Relaxed point defects in UB2 (P6/mmm)

Each is one defect in a periodic cell, named by the atoms that it adds and removes. Nearby atoms may have rearranged, and its site needn't be the most stable one. Unless it was free, the lattice is the bulk crystal's, which may come from another functional.

Cu in place of one U atom (B36CuU17, net moment 19.3 μB), relaxed in r2SCAN:
54
Lattice="9.2572 0 0 -4.6286 8.017 0 4.6286 2.6723 8.1082" pbc="T T T"
Cu 4.633 8.02 0.828
B 4.633 0.887 1.983
B 3.092 1.785 1.991
B 6.175 1.785 1.991
B 0.005 3.569 1.996
B 3.085 3.569 1.983
B 6.182 3.569 1.983
B 1.551 4.454 1.983
B 4.633 4.455 1.992
B 7.715 4.454 1.983
B -1.535 6.236 1.996
B 1.545 6.236 1.996
B 0.005 7.133 1.983
B 1.557 0.899 2.058
B 7.709 0.899 2.058
B 9.262 1.796 2.061
B 4.633 6.227 2.058
B 3.08 7.123 2.061
B 6.187 7.123 2.061
U 1.555 2.681 4.042
U 4.633 2.675 4.009
U 7.712 2.681 4.042
U 0.005 5.347 4.035
U 3.089 5.338 4.042
U 6.178 5.338 4.042
U -1.529 8.023 4.042
U 1.539 8.023 4.042
U 4.633 8.019 4.091
B 3.103 3.559 6.067
B 6.164 3.559 6.067
B 9.262 3.563 6.082
B 4.633 4.441 6.069
B 7.718 4.456 6.067
B 10.806 4.456 6.067
B 1.55 6.239 6.082
B 4.633 6.233 6.074
B 7.717 6.239 6.082
B 3.084 7.125 6.086
B 6.182 7.125 6.086
B 9.262 7.13 6.067
B 0.005 8.925 6.067
B 3.086 8.913 6.074
B 6.18 8.913 6.074
B 1.534 9.809 6.069
B 4.633 9.808 6.086
B 7.732 9.809 6.069
U 7.66 2.676 8.076
U 10.864 2.676 8.076
U 3.119 5.296 8.076
U 6.148 5.295 8.076
U 9.262 5.347 8.081
U 4.633 8.02 8.085
U 1.517 8.07 8.076
U 7.75 8.07 8.076

Cu in place of one B atom (B35CuU18, net moment 22.3 μB), relaxed in r2SCAN:
54
Lattice="9.2572 0 0 -4.6286 8.017 0 4.6286 2.6723 8.1082" pbc="T T T"
U 4.629 2.675 0.001
U 3.088 5.343 0.001
U 6.169 5.343 0.001
B 1.711 0.793 2.023
B 7.546 0.793 2.023
B 4.629 0.896 2.028
B 3.121 1.779 2.027
B 6.136 1.779 2.027
Cu 9.257 1.782 2.03
B 3.089 3.565 2.028
B 6.168 3.565 2.028
B 0 3.758 2.023
B 1.558 4.486 2.027
B 4.629 4.454 2.027
B 7.699 4.486 2.027
B -1.547 6.233 2.028
B 1.547 6.233 2.028
B 4.629 6.231 2.028
B 0 7.126 2.026
B 3.066 7.097 2.027
B 6.192 7.097 2.027
U 1.584 2.696 4.081
U 4.629 2.679 4.058
U 7.673 2.696 4.081
U 3.092 5.341 4.058
U 6.165 5.341 4.058
U 0 5.358 4.051
U -1.531 8.01 4.051
U 1.531 8.01 4.051
U 4.629 7.97 4.081
B 3.087 3.564 6.103
B 6.17 3.564 6.103
B 9.257 3.564 6.071
B 4.629 4.454 6.104
B 7.718 4.455 6.081
B 10.797 4.455 6.081
B 1.54 6.237 6.07
B 4.629 6.234 6.103
B 7.718 6.237 6.07
B 3.083 7.129 6.081
B 6.174 7.129 6.081
B 9.257 7.126 6.088
B 0 8.904 6.07
B 3.085 8.907 6.071
B 6.172 8.907 6.071
B 1.544 9.795 6.081
B 4.629 9.799 6.053
B 7.713 9.795 6.081
U 6.213 5.369 8.085
U 12.301 5.369 8.085
U 4.629 8.036 8.105
U 9.257 10.641 8.085
U 3.102 10.68 8.105
U 6.155 10.68 8.105
